Relaxed surfaces of SiGe (P63mc)

Miller indices refer to the conventional cell with roughly a = 3.9 Å, c = 6.5 Å. A slab's termination, or an adsorbate's site, needn't be the most stable one. Unless it was free, the lattice is the bulk crystal's, which may come from another functional.

A (21-30) slab with CO added as an adsorbate (CGe14OSi14), relaxed in r2SCAN with the first 14 atoms held:
30
Lattice="6.4541 0 0 0 10.3298 0 0 0 22.4198" pbc="T T F"
Ge 5.716 0.293 5.943
Ge 2.393 4.946 6.322
Si 3.436 0.427 6.499
Si 0.18 4.805 6.901
Ge 5.575 2.629 7.068
Si 3.182 2.731 7.063
Ge 2.35 8.974 7.799
Si 6.388 9.062 7.766
Si 3.17 6.656 7.947
Ge 5.584 6.739 7.958
Ge 2.381 2.088 9.247
Si 6.421 2.087 9.253
Si 3.191 10.189 9.759
Ge 5.619 10.189 9.772
Ge 2.41 6.01 10.15
Si 6.436 5.977 10.175
Si 3.202 3.778 10.706
Ge 5.618 3.764 10.753
Si 6.408 9.557 11.919
Ge 5.57 7.335 12.024
Ge 2.358 9.486 11.95
Si 3.167 7.156 12.15
Si 6.407 2.862 12.873
Ge 2.329 3.283 12.907
Si 3.418 1.085 13.022
Si 0.373 5.911 13.435
Ge 5.619 0.736 13.612
C 5.918 4.286 14.064
Ge 2.607 5.693 14.072
O 5.295 4.273 15.098

A (21-30) slab with CO added as an adsorbate (CGe14OSi14), relaxed in r2SCAN with the first 14 atoms held:
30
Lattice="6.4541 0 0 0 10.3298 0 0 0 22.4198" pbc="T T F"
Ge 5.716 0.293 5.943
Ge 2.393 4.946 6.322
Si 3.436 0.427 6.499
Si 0.18 4.805 6.901
Ge 5.575 2.629 7.068
Si 3.182 2.731 7.063
Ge 2.35 8.974 7.799
Si 6.388 9.062 7.766
Si 3.17 6.656 7.947
Ge 5.584 6.739 7.958
Ge 2.381 2.088 9.247
Si 6.421 2.087 9.253
Si 3.191 10.189 9.759
Ge 5.619 10.189 9.772
Ge 2.418 6.012 10.173
Si 6.438 6.006 10.17
Si 3.203 3.774 10.716
Ge 5.614 3.784 10.712
Si 6.412 9.571 11.924
Ge 5.593 7.331 12.036
Ge 2.364 9.483 11.954
Si 3.182 7.159 12.195
Si 0.012 2.877 12.796
Si 3.421 1.096 12.972
Ge 2.425 3.318 12.976
Ge 5.624 0.787 13.611
C 6.228 4.436 13.737
Si 0.428 6.162 13.698
Ge 2.746 5.762 14.233
O 5.801 4.979 14.801
